Relaxed surfaces of MnGaIr (P63/mmc)

Miller indices refer to the conventional cell with roughly a = 4.2 Å, c = 5.5 Å. A slab's termination, or an adsorbate's site, needn't be the most stable one. Unless it was free, the lattice is the bulk crystal's, which may come from another functional.

A (0001) slab (16 Ga, 16 Ir and 16 Mn atoms), relaxed in r2SCAN with the first 20 atoms held:
48
Lattice="7.4681 0 0 0 8.5326 0 0 0 25.249" pbc="T T F"
Ir 2.434 0 11.258
Ga 4.929 0 11.258
Ga 1.195 2.133 11.258
Ir 6.169 2.133 11.258
Ir 2.434 4.266 11.258
Ga 4.929 4.266 11.258
Ga 1.195 6.399 11.258
Ir 6.169 6.399 11.258
Mn 0 0 12.625
Mn 3.734 2.133 12.625
Mn 0 4.266 12.625
Mn 3.734 6.399 12.625
Ga 2.539 0 13.991
Ir 5.034 0 13.991
Ir 1.3 2.133 13.991
Ga 6.273 2.133 13.991
Ga 2.539 4.266 13.991
Ir 5.034 4.266 13.991
Ir 1.3 6.399 13.991
Ga 6.273 6.399 13.991
Mn 0.128 0.054 7.36
Mn 3.862 6.343 7.36
Ga 2.732 0.111 8.342
Ga 6.466 6.287 8.342
Ga 6.192 2.221 8.39
Ga 2.458 4.177 8.39
Ir 1.473 6.51 8.647
Ir 5.208 8.42 8.647
Ir 1.243 2.02 8.788
Ir 4.977 4.378 8.788
Mn 3.752 2.115 9.763
Mn 0.018 4.284 9.763
Mn 3.732 6.451 9.974
Mn 7.467 8.48 9.974
Mn 3.736 2.184 15.275
Mn 0.001 4.214 15.275
Mn 7.45 0.017 15.486
Mn 3.716 6.381 15.486
Ir 2.491 0.111 16.461
Ir 6.225 6.286 16.461
Ir 5.995 2.243 16.602
Ir 2.261 4.154 16.602
Ga 1.002 2.021 16.907
Ga 4.736 4.377 16.907
Ga 1.276 6.487 16.859
Ga 5.01 8.443 16.859
Mn 3.606 2.077 17.889
Mn 7.34 4.32 17.89

A (0001) slab (8 Ga, 8 Ir and 8 Mn atoms), relaxed in r2SCAN with the first 12 atoms held:
24
Lattice="4.2663 0 0 0 7.4681 0 0 0 23.8829" pbc="T T F"
Ir 2.133 1.3 9.892
Ga 0 2.539 9.892
Ir 0 5.034 9.892
Ga 2.133 6.273 9.892
Mn 0 0 11.258
Mn 2.133 3.734 11.258
Ga 2.133 1.195 12.625
Ir 0 2.434 12.625
Ga 0 4.929 12.625
Ir 2.133 6.169 12.625
Mn 0 0 13.991
Mn 2.133 3.734 13.991
Ga 2.133 1.05 6.986
Ga 0 4.784 6.986
Ir 0 2.297 7.481
Ir 2.133 6.031 7.481
Mn 2.133 3.622 8.352
Mn 0 7.356 8.352
Ga 0 2.532 15.275
Ga 2.133 6.266 15.275
Ir 2.133 1.299 15.475
Ir 0 5.033 15.475
Mn 0 0.064 16.638
Mn 2.133 3.798 16.638

A (10-12) slab (12 Ga, 12 Ir and 12 Mn atoms), relaxed in r2SCAN with the first 12 atoms held:
36
Lattice="4.2663 0 0 0 9.2538 0 0 0 26.1384" pbc="T T F"
Ga 2.133 3.069 11.57
Ir 0 7.612 11.632
Mn 2.133 0.213 11.967
Mn 0 4.84 11.967
Ir 0 2.069 12.302
Ga 2.133 6.612 12.363
Ga 0 0.056 13.775
Ir 2.133 4.598 13.837
Mn 2.133 1.827 14.172
Mn 0 6.454 14.172
Ir 2.133 8.309 14.507
Ga 0 3.598 14.568
Ga 2.133 8.931 7.259
Mn 2.133 6.144 7.384
Mn 0 1.415 7.59
Ga 2.133 3.338 7.623
Ir 0 4.547 7.744
Ir 0 7.823 7.789
Ir 2.133 1.321 9.266
Ga 0 6.147 9.629
Mn 2.133 7.788 9.738
Mn 0 3.083 9.793
Ir 2.133 4.859 9.84
Ga 0 0.356 10.148
Ga 2.133 6.308 15.986
Ir 0 1.808 16.297
Mn 2.133 3.584 16.346
Mn 0 8.132 16.401
Ga 2.133 0.519 16.51
Ir 0 5.347 16.873
Ir 2.133 2.119 18.395
Ir 2.133 8.1 18.351
Ga 0 3.329 18.513
Mn 2.133 5.255 18.548
Mn 0 0.523 18.754
Ga 0 6.991 18.88

A (10-13) slab (28 Ga, 28 Ir and 28 Mn atoms), relaxed in r2SCAN with the first 30 atoms held:
84
Lattice="8.6008 0 0 2.252 12.3842 0 0 0 25.7621" pbc="T T F"
Ir 2.254 3.757 11.122
Ir 6.555 3.757 11.122
Mn 2.184 0.913 11.246
Mn 6.485 0.913 11.246
Ir 4.366 10.454 11.371
Ir 8.666 10.454 11.371
Ga 2.232 11.564 11.917
Ga 6.532 11.564 11.917
Mn 2.252 8.767 12.064
Mn 6.552 8.767 12.064
Ga 2.272 5.97 12.211
Ga 6.573 5.97 12.211
Ir 4.439 7.081 12.757
Ir 8.739 7.081 12.757
Mn 4.368 4.237 12.881
Mn 8.669 4.237 12.881
Ir 4.298 1.394 13.005
Ir 8.598 1.394 13.005
Ga 2.164 2.505 13.551
Ga 6.464 2.505 13.551
Mn 4.436 12.092 13.698
Mn 8.737 12.092 13.698
Ga 4.456 9.295 13.845
Ga 8.757 9.295 13.845
Ir 2.322 10.405 14.391
Ir 6.623 10.405 14.391
Mn 2.252 7.562 14.516
Mn 6.552 7.562 14.516
Ir 2.182 4.718 14.64
Ir 6.482 4.718 14.64
Ga 2.299 8.458 7.226
Ga 6.591 8.984 7.236
Mn 2.315 11.113 7.322
Mn 4.372 6.548 7.939
Mn 8.675 6.564 7.949
Ir 8.816 9.3 8.242
Ir 4.379 9.304 8.268
Ga 2.22 4.888 8.546
Ir 8.653 3.739 8.641
Ga 6.527 4.957 8.581
Mn 2.246 2.123 8.69
Mn 6.524 2.131 8.693
Ir 4.378 3.752 8.661
Ga 8.699 11.733 8.827
Ga 4.517 11.725 8.86
Ir 8.683 0.539 9.232
Ir 6.504 7.407 9.253
Ir 4.377 0.575 9.444
Ir 2.208 7.268 9.419
Mn 6.574 10.208 9.619
Mn 2.248 10.102 9.741
Ga 8.646 8.126 10.441
Mn 4.374 5.507 10.463
Mn 8.697 5.493 10.458
Ga 4.389 8.119 10.455
Ga 8.689 2.519 10.757
Ga 4.397 2.578 10.805
Ga 8.64 5.897 14.957
Ga 4.348 5.956 15.005
Ga 4.391 0.348 15.321
Ga 8.648 0.356 15.308
Mn 4.34 2.982 15.304
Mn 8.663 2.967 15.3
Mn 4.44 10.757 16.021
Mn 8.716 10.651 16.143
Ir 2.228 1.207 16.343
Ir 8.66 7.9 16.318
Ir 6.533 1.068 16.509
Ir 4.355 7.936 16.529
Ga 2.171 9.134 16.903
Ga 6.591 9.126 16.934
Ir 4.384 4.735 17.121
Ir 8.659 4.723 17.101
Mn 6.513 6.344 17.069
Mn 2.19 6.352 17.073
Ga 6.51 3.518 17.181
Ga 2.216 3.587 17.216
Ir 2.31 11.555 17.494
Ir 6.473 11.559 17.52
Mn 4.362 1.911 17.813
Mn 8.665 1.927 17.823
Mn 4.374 9.745 18.44
Ga 2.138 0.017 18.536
Ga 8.698 11.875 18.526

A (11-24) slab (20 Ga, 20 Ir and 20 Mn atoms), relaxed in r2SCAN with the first 24 atoms held:
60
Lattice="7.4681 0 0 0 10.1325 0 0 0 24.6738" pbc="T T F"
Ga 2.539 1.382 10.611
Ir 5.034 1.382 10.611
Mn 3.734 3.916 10.611
Ir 2.434 6.449 10.611
Ga 4.929 6.449 10.611
Mn 3.734 8.982 10.611
Mn 0 0.646 11.762
Ir 1.3 3.179 11.762
Ga 6.273 3.179 11.762
Mn 0 5.712 11.762
Ga 1.195 8.245 11.762
Ir 6.169 8.245 11.762
Mn 3.734 2.442 12.912
Ga 2.539 4.975 12.912
Ir 5.034 4.975 12.912
Mn 3.734 7.508 12.912
Ir 2.434 10.041 12.912
Ga 4.929 10.041 12.912
Ga 1.195 1.705 14.063
Ir 6.169 1.705 14.063
Mn 0 4.238 14.063
Ir 1.3 6.771 14.063
Ga 6.273 6.771 14.063
Mn 0 9.305 14.063
Ga 1.23 1.122 7.226
Mn 7.405 3.542 7.19
Ga 6.238 6.188 7.226
Mn 0.063 8.608 7.19
Ir 6.295 0.849 7.676
Ir 1.173 5.916 7.676
Ir 2.379 3.098 8.143
Ir 5.089 8.164 8.143
Mn 3.711 0.4 8.21
Ga 4.844 2.788 8.178
Mn 3.758 5.466 8.21
Ga 2.624 7.855 8.178
Ir 6.096 4.657 9.303
Ir 1.372 9.723 9.303
Mn 7.467 2.131 9.522
Mn 0.001 7.198 9.522
Ga 1.149 4.524 9.694
Ga 6.319 9.59 9.694
Ga 4.883 3.63 14.98
Ga 2.585 8.696 14.98
Mn 3.735 0.956 15.153
Mn 3.733 6.023 15.153
Ir 2.362 3.497 15.372
Ir 5.106 8.563 15.372
Ga 6.358 0.299 16.495
Mn 0.023 2.688 16.465
Ir 6.113 5.055 16.531
Ga 1.11 5.366 16.495
Mn 7.445 7.754 16.465
Ir 1.355 10.121 16.531
Ir 4.907 2.238 16.998
Ir 2.561 7.305 16.998
Ga 2.504 1.965 17.448
Ga 4.964 7.031 17.448
Mn 3.671 4.612 17.485
Mn 3.797 9.678 17.485

A (11-20) slab (12 Ga, 12 Ir and 12 Mn atoms), relaxed in r2SCAN with the first 12 atoms held:
36
Lattice="5.4645 0 0 0 7.4681 0 0 0 24.9858" pbc="T T F"
Mn 0 0 11.426
Mn 2.732 0 11.426
Ir 1.366 2.434 11.426
Ga 4.098 2.539 11.426
Ga 1.366 4.929 11.426
Ir 4.098 5.034 11.426
Ga 1.366 1.195 13.559
Ir 4.098 1.3 13.559
Mn 0 3.734 13.559
Mn 2.732 3.734 13.559
Ir 1.366 6.169 13.559
Ga 4.098 6.273 13.559
Ga 4.098 2.558 7.008
Ga 1.366 4.91 7.008
Ir 1.366 2.384 7.218
Ir 4.098 5.084 7.218
Mn 0 0 7.313
Mn 2.732 0 7.313
Ga 1.366 1.205 9.328
Ir 4.098 1.332 9.25
Mn 0 3.734 9.251
Mn 2.732 3.734 9.251
Ir 1.366 6.137 9.25
Ga 4.098 6.263 9.328
Mn 0 0 15.734
Mn 2.732 0 15.734
Ir 1.366 2.403 15.735
Ga 4.098 2.529 15.658
Ga 1.366 4.939 15.658
Ir 4.098 5.065 15.735
Mn 0 3.734 17.673
Mn 2.732 3.734 17.673
Ir 4.098 1.349 17.766
Ir 1.366 6.119 17.766
Ga 1.366 1.176 17.977
Ga 4.098 6.292 17.977
